Relaxed point defects in Cu2ZnGeS4 (Pmn21)

Each is one defect in a periodic cell, named by the atoms that it adds and removes. Nearby atoms may have rearranged, and its site needn't be the most stable one. Unless it was free, the lattice is the bulk crystal's, which may come from another functional.

One S vacancy (Cu16Ge8S31Zn8), relaxed in HSE06:
63
Lattice="7.4607 6.5445 -6.2044 0 -13.0889 0 -14.9213 -13.0889 0" pbc="T T T"
Cu -5.566 -11.93 -6.196
Cu -1.841 -5.462 -6.187
Cu 1.841 -5.462 -6.187
Cu -5.612 -5.417 -6.203
Cu 5.612 -5.417 -6.203
Cu 5.566 1.159 -6.196
Cu -2.207 -12.207 -6.052
Cu 2.207 0.882 -6.052
S 0 -8.634 -4.075
S -7.461 -15.141 -4.016
S -7.461 -8.667 -4.013
S 0 -2.103 -3.994
S -9.401 -18.575 -3.873
S -3.742 -15.347 -3.898
S -9.389 -12 -3.89
S -5.532 -12 -3.89
S -3.721 -8.809 -3.879
S 3.721 -8.809 -3.879
S -5.52 -5.486 -3.873
S -1.93 -5.458 -3.877
S 1.93 -5.458 -3.877
S 3.742 -2.258 -3.898
S -1.911 -11.993 -3.844
S 1.911 1.096 -3.844
Zn -7.461 -17.373 -3.612
Cu -9.334 -20.784 -3.114
Cu -1.882 -14.203 -3.081
Ge -3.738 -10.898 -3.129
Zn -7.461 -10.833 -3.133
Zn 0 -10.701 -3.147
Cu -5.587 -7.695 -3.114
Cu -1.837 -7.67 -3.116
Cu 1.837 -7.67 -3.116
Ge -3.717 -4.343 -3.141
Zn 0 -4.281 -3.139
Ge 3.717 -4.343 -3.141
Cu 1.882 -1.114 -3.081
Ge 3.738 2.191 -3.129
Cu -9.355 -14.182 -3.032
Cu -5.567 -14.182 -3.032
S -11.157 -17.451 -0.901
S -11.179 -10.976 -0.894
S -3.742 -10.976 -0.894
S -3.765 -4.362 -0.901
S -13.101 -20.672 -0.801
S -9.258 -20.738 -0.812
S -13.115 -14.157 -0.777
S -9.221 -14.169 -0.76
S -5.7 -14.169 -0.76
S -1.806 -14.157 -0.777
S -7.461 -10.82 -0.772
S 0 -10.764 -0.77
S -5.663 -7.649 -0.812
S -1.821 -7.583 -0.801
S 0 -4.267 -0.777
Ge -7.461 -15.65 -0.2
Zn -11.211 -21.903 -0.054
Zn -3.71 -8.814 -0.054
Ge 0 -8.645 -0.062
Zn -11.122 -15.256 -0.046
Zn -3.799 -15.256 -0.046
Ge -7.461 -8.737 -0.018
Ge 0 -2.166 -0.043

P in place of one S atom (Cu16Ge8PS31Zn8, charge +1), loosely relaxed in r2SCAN:
64
Lattice="7.4129 6.4826 -6.1696 7.4129 -6.4826 -6.1696 -7.4129 6.4826 -6.1696" pbc="T T T"
S 7.376 4.399 -16.287
S 5.312 7.433 -16.251
Cu 5.508 5.326 -15.388
S 3.694 2.083 -13.219
S 11.096 2.068 -13.204
S 1.853 5.405 -13.177
S 3.671 8.569 -13.214
S 7.39 2.213 -13.105
S 5.648 5.432 -13.143
Cu 1.754 1.165 -12.386
Ge 0.08 4.23 -12.403
Zn 3.749 4.269 -12.389
Ge 7.445 4.323 -12.358
Cu 5.539 1.105 -12.322
Cu 9.232 1.089 -12.344
Cu 12.959 1.089 -12.336
Cu 1.83 7.542 -12.333
Cu 5.496 7.553 -12.324
S 1.564 1.924 -10.238
S 7.417 -2.046 -10.115
S 9.176 1.028 -10.073
S 5.363 1.066 -10.067
P 0.453 3.951 -10.108
S 7.516 4.379 -10.107
S -1.859 7.482 -10.079
S 1.885 7.53 -10.06
S 5.52 7.541 -10.071
S 11.125 -2.275 -10.049
S 3.768 -2.234 -10.035
S 3.901 4.451 -10.035
Cu 9.312 -1.12 -9.267
Ge 10.966 2.112 -9.291
Zn 7.297 2.214 -9.299
Ge 3.679 2.371 -9.309
Cu 1.921 5.378 -9.301
Ge 3.715 8.607 -9.28
Zn -0.004 8.704 -9.273
Cu 5.569 -1.057 -9.199
Cu -1.957 5.387 -9.181
Cu 5.748 5.449 -9.191
Cu 1.855 -1.606 -9.124
Zn -0.61 2.243 -9
S 7.336 -4.305 -7.095
S 3.716 2.099 -7.078
S 1.853 -1.074 -6.981
S 7.426 2.219 -6.959
S -1.768 5.431 -6.95
S 1.847 5.424 -6.981
S 5.678 -1.07 -6.919
S 5.637 5.426 -6.947
S -5.563 5.466 -6.915
S -0.02 2.191 -6.817
Zn 3.768 -2.246 -6.229
Cu 1.893 1.081 -6.208
Cu 5.578 1.107 -6.185
Zn -3.68 4.248 -6.214
Zn 3.732 4.245 -6.208
Ge 0.043 4.344 -6.181
Ge 7.444 4.324 -6.201
S 3.765 -2.259 -3.881
S 1.919 1.019 -3.923
Zn 0.018 2.242 -3.229
Ge 3.719 2.106 -3.128
Cu 1.951 -1.1 -3.039

P in place of one S atom (Cu40Ge20PS79Zn20, charge -1), relaxed in r2SCAN:
160
Lattice="-14.8259 0 0 -7.4129 -6.4826 12.3392 -7.4129 12.9652 6.1696" pbc="T T T"
S -7.414 4.392 2.212
S -12.928 1.029 2.28
S -9.306 1.043 2.28
S -5.524 1.044 2.28
S -1.904 1.028 2.282
S -11.09 4.267 2.303
S -3.743 4.268 2.303
P -14.828 4.461 2.315
Ge -11.132 2.15 3.032
Zn -7.417 2.227 3.038
Ge -3.699 2.152 3.032
Zn -14.829 2.306 3.01
Cu -16.69 -1.11 3.093
Cu -12.963 -1.108 3.093
Cu -9.273 -1.11 3.083
Cu -5.554 -1.107 3.084
Cu -16.698 5.356 3.086
Cu -12.959 5.357 3.088
Cu -9.263 5.385 3.099
Cu -5.569 5.388 3.101
S -18.537 2.081 5.294
S -11.121 2.081 5.293
S -18.532 8.575 5.299
S -11.119 8.576 5.3
S -16.638 -1.056 5.364
S -13.017 -1.055 5.364
S -9.226 -1.058 5.356
S -5.603 -1.057 5.356
S -14.83 2.185 5.396
S -7.418 2.202 5.384
S -16.648 5.427 5.378
S -13.001 5.426 5.379
S -9.22 5.426 5.37
S -5.603 5.424 5.372
S -14.827 8.678 5.384
S -7.412 8.689 5.39
Zn -18.534 -2.232 6.126
Ge -14.828 -2.161 6.131
Zn -11.123 -2.232 6.126
Ge -7.414 -2.164 6.126
Zn -18.522 4.246 6.129
Zn -11.121 4.246 6.129
Ge -14.825 4.306 6.111
Ge -7.412 4.315 6.135
Zn -18.541 10.74 6.127
Zn -11.116 10.742 6.127
Ge -14.826 10.795 6.122
Ge -7.414 10.808 6.13
Cu -16.681 1.095 6.181
Cu -12.98 1.098 6.18
Cu -9.266 1.093 6.174
Cu -5.57 1.097 6.172
Cu -20.389 7.58 6.176
Cu -16.675 7.576 6.176
Cu -12.976 7.578 6.174
Cu -9.262 7.579 6.177
S -14.827 -2.091 8.385
S -7.414 -2.085 8.37
S -20.342 1.046 8.443
S -9.311 1.045 8.445
S -14.827 4.385 8.376
S -7.413 4.38 8.391
S -20.341 7.523 8.449
S -12.925 7.523 8.447
S -9.302 7.526 8.45
S -22.238 10.873 8.387
S -14.826 10.868 8.378
S -18.531 -2.218 8.464
S -11.125 -2.217 8.464
S -16.726 1.042 8.454
S -12.927 1.043 8.453
S -18.535 4.265 8.475
S -11.119 4.265 8.476
S -16.718 7.525 8.45
S -18.533 10.745 8.472
S -11.121 10.747 8.472
Ge -18.534 -4.331 9.222
Zn -14.828 -4.253 9.225
Ge -11.118 -4.331 9.222
Zn -7.415 -4.239 9.239
Cu -20.378 -1.109 9.245
Cu -9.276 -1.111 9.246
Ge -18.534 2.149 9.222
Ge -11.118 2.149 9.223
Zn -14.826 2.228 9.209
Zn -7.412 2.211 9.227
Ge -18.527 8.63 9.214
Ge -11.116 8.63 9.213
Zn -22.232 8.71 9.216
Zn -14.818 8.705 9.209
Cu -16.689 -1.111 9.263
Cu -12.966 -1.109 9.263
Cu -20.382 5.372 9.266
Cu -16.684 5.371 9.255
Cu -12.971 5.371 9.255
Cu -9.272 5.372 9.263
S -18.533 -4.398 11.472
S -11.118 -4.397 11.472
S -7.415 -4.257 11.543
S -20.44 -1.066 11.501
S -16.641 -1.06 11.535
S -13.01 -1.059 11.534
S -9.211 -1.065 11.502
S -18.536 2.087 11.476
S -11.115 2.088 11.477
S -24.044 5.424 11.537
S -20.432 5.423 11.538
S -16.632 5.429 11.527
S -13.017 5.429 11.527
S -18.532 8.563 11.469
S -11.117 8.564 11.468
S -14.824 8.683 11.549
S -14.827 -4.277 11.565
S -22.239 2.187 11.569
S -14.828 2.204 11.556
S -22.239 8.685 11.559
Cu -16.677 -5.389 12.347
Cu -12.976 -5.386 12.347
Zn -18.572 -2.213 12.298
Ge -14.824 -2.154 12.299
Zn -11.077 -2.212 12.298
Cu -16.677 1.092 12.348
Cu -12.979 1.095 12.345
Ge -22.238 4.303 12.305
Zn -18.527 4.256 12.299
Ge -14.824 4.32 12.297
Zn -11.121 4.257 12.3
Cu -24.086 7.574 12.349
Cu -20.391 7.576 12.35
Cu -16.671 7.577 12.344
Cu -12.976 7.578 12.344
Cu -20.41 -5.369 12.35
Cu -9.244 -5.372 12.351
Ge -22.238 -2.156 12.421
Cu -20.385 1.066 12.352
Cu -9.267 1.064 12.351
S -24.159 1.029 14.628
S -20.319 1.03 14.628
S -16.717 1.056 14.623
S -12.934 1.056 14.62
S -25.96 4.296 14.64
S -18.521 4.296 14.639
S -22.24 4.369 14.559
S -14.825 4.396 14.553
S -24.13 7.531 14.621
S -20.35 7.531 14.621
S -16.718 7.541 14.614
S -12.936 7.543 14.614
Ge -25.941 2.171 15.377
Zn -22.24 2.181 15.371
Ge -18.536 2.172 15.378
Zn -14.822 2.23 15.385
Cu -24.095 5.374 15.426
Cu -20.385 5.376 15.426
Cu -16.676 5.392 15.432
Cu -12.977 5.397 15.435
S -27.847 5.436 17.705
S -24.049 5.425 17.7
S -20.431 5.427 17.699
S -16.634 5.435 17.703

P in place of one S atom (Cu40Ge20PS79Zn20, atomic moments summing to 0.8 μB), relaxed in r2SCAN:
160
Lattice="-14.8259 0 0 -7.4129 -6.4826 12.3392 -7.4129 12.9652 6.1696" pbc="T T T"
S -7.414 4.399 2.218
S -12.931 1.023 2.278
S -1.899 1.023 2.28
S -9.311 1.055 2.278
S -5.519 1.057 2.278
S -11.139 4.268 2.292
S -3.689 4.268 2.292
P -14.825 4.43 2.305
Ge -11.138 2.137 3.044
Ge -3.691 2.138 3.045
Zn -7.417 2.226 3.05
Zn -14.826 2.263 3.023
Cu -16.688 -1.117 3.093
Cu -12.966 -1.115 3.093
Cu -9.274 -1.103 3.083
Cu -5.552 -1.1 3.083
Cu -16.685 5.373 3.09
Cu -12.969 5.372 3.092
Cu -9.292 5.368 3.077
Cu -5.536 5.367 3.077
S -18.532 2.078 5.301
S -11.125 2.079 5.299
S -18.53 8.573 5.299
S -11.119 8.574 5.3
S -16.638 -1.058 5.364
S -13.016 -1.058 5.364
S -9.227 -1.056 5.356
S -5.603 -1.055 5.356
S -14.829 2.179 5.402
S -7.418 2.2 5.389
S -16.636 5.429 5.389
S -13.007 5.428 5.391
S -9.222 5.426 5.36
S -5.597 5.424 5.36
S -14.825 8.685 5.383
S -7.412 8.684 5.387
Zn -18.535 -2.231 6.127
Ge -14.827 -2.164 6.129
Zn -11.122 -2.232 6.127
Ge -7.414 -2.162 6.122
Zn -18.527 4.243 6.135
Zn -11.112 4.244 6.135
Ge -14.821 4.294 6.128
Ge -7.41 4.316 6.127
Zn -18.539 10.742 6.129
Zn -11.116 10.744 6.129
Ge -14.826 10.803 6.124
Ge -7.413 10.804 6.129
Cu -16.679 1.087 6.187
Cu -12.979 1.09 6.185
Cu -9.267 1.091 6.177
Cu -5.569 1.095 6.177
Cu -20.387 7.579 6.172
Cu -16.671 7.583 6.179
Cu -12.977 7.586 6.178
Cu -9.262 7.579 6.174
S -14.827 -2.092 8.385
S -7.415 -2.086 8.369
S -20.344 1.048 8.447
S -9.31 1.048 8.447
S -14.826 4.384 8.382
S -7.413 4.389 8.38
S -20.337 7.525 8.445
S -9.305 7.527 8.447
S -22.239 10.868 8.384
S -14.825 10.88 8.378
S -18.534 -2.216 8.469
S -11.122 -2.216 8.468
S -16.726 1.041 8.457
S -12.928 1.041 8.456
S -18.533 4.268 8.474
S -11.119 4.268 8.475
S -16.715 7.53 8.451
S -12.928 7.528 8.451
S -18.533 10.749 8.472
S -11.122 10.749 8.471
Ge -18.535 -4.334 9.216
Zn -14.829 -4.254 9.219
Ge -11.117 -4.333 9.216
Zn -7.416 -4.244 9.224
Cu -20.382 -1.109 9.247
Cu -9.273 -1.11 9.247
Ge -18.534 2.15 9.22
Zn -14.827 2.222 9.213
Ge -11.119 2.15 9.22
Zn -7.413 2.223 9.22
Ge -18.527 8.633 9.215
Ge -11.116 8.633 9.214
Zn -22.23 8.704 9.215
Zn -14.818 8.716 9.213
Cu -16.689 -1.113 9.263
Cu -12.966 -1.111 9.262
Cu -20.381 5.375 9.26
Cu -16.684 5.374 9.255
Cu -12.969 5.374 9.256
Cu -9.271 5.374 9.259
S -18.536 -4.4 11.47
S -11.115 -4.4 11.47
S -7.414 -4.261 11.537
S -20.439 -1.058 11.508
S -16.638 -1.057 11.537
S -13.013 -1.057 11.536
S -9.212 -1.057 11.508
S -18.536 2.088 11.475
S -11.119 2.089 11.475
S -24.044 5.428 11.532
S -20.429 5.428 11.532
S -16.631 5.43 11.528
S -13.017 5.43 11.527
S -18.53 8.565 11.468
S -11.117 8.566 11.468
S -14.826 -4.281 11.562
S -22.24 2.197 11.561
S -14.829 2.202 11.557
S -22.237 8.684 11.557
S -14.824 8.686 11.551
Cu -20.41 -5.374 12.347
Cu -16.678 -5.388 12.345
Cu -12.973 -5.384 12.345
Cu -9.243 -5.377 12.348
Zn -18.562 -2.218 12.271
Ge -14.825 -2.162 12.291
Zn -11.088 -2.218 12.271
Cu -20.39 1.082 12.34
Cu -16.678 1.096 12.345
Cu -12.979 1.098 12.343
Cu -9.267 1.081 12.339
Ge -22.236 4.314 12.299
Zn -18.528 4.26 12.295
Ge -14.823 4.321 12.296
Zn -11.118 4.261 12.295
Cu -24.085 7.577 12.347
Cu -20.389 7.578 12.348
Cu -16.67 7.578 12.343
Cu -12.976 7.58 12.343
Ge -22.239 -2.16 12.377
S -24.15 1.056 14.614
S -20.326 1.054 14.615
S -16.722 1.054 14.619
S -12.928 1.052 14.616
S -25.956 4.29 14.639
S -18.524 4.291 14.639
S -22.239 4.384 14.554
S -14.825 4.391 14.552
S -24.132 7.53 14.618
S -20.347 7.532 14.619
S -16.719 7.535 14.613
S -12.935 7.537 14.613
Ge -25.948 2.175 15.382
Zn -22.236 2.21 15.374
Ge -18.529 2.176 15.383
Zn -14.822 2.23 15.385
Cu -24.097 5.377 15.426
Cu -20.382 5.379 15.427
Cu -16.676 5.387 15.431
Cu -12.976 5.39 15.432
S -27.845 5.432 17.703
S -24.05 5.428 17.7
S -20.429 5.429 17.7
S -16.633 5.432 17.703
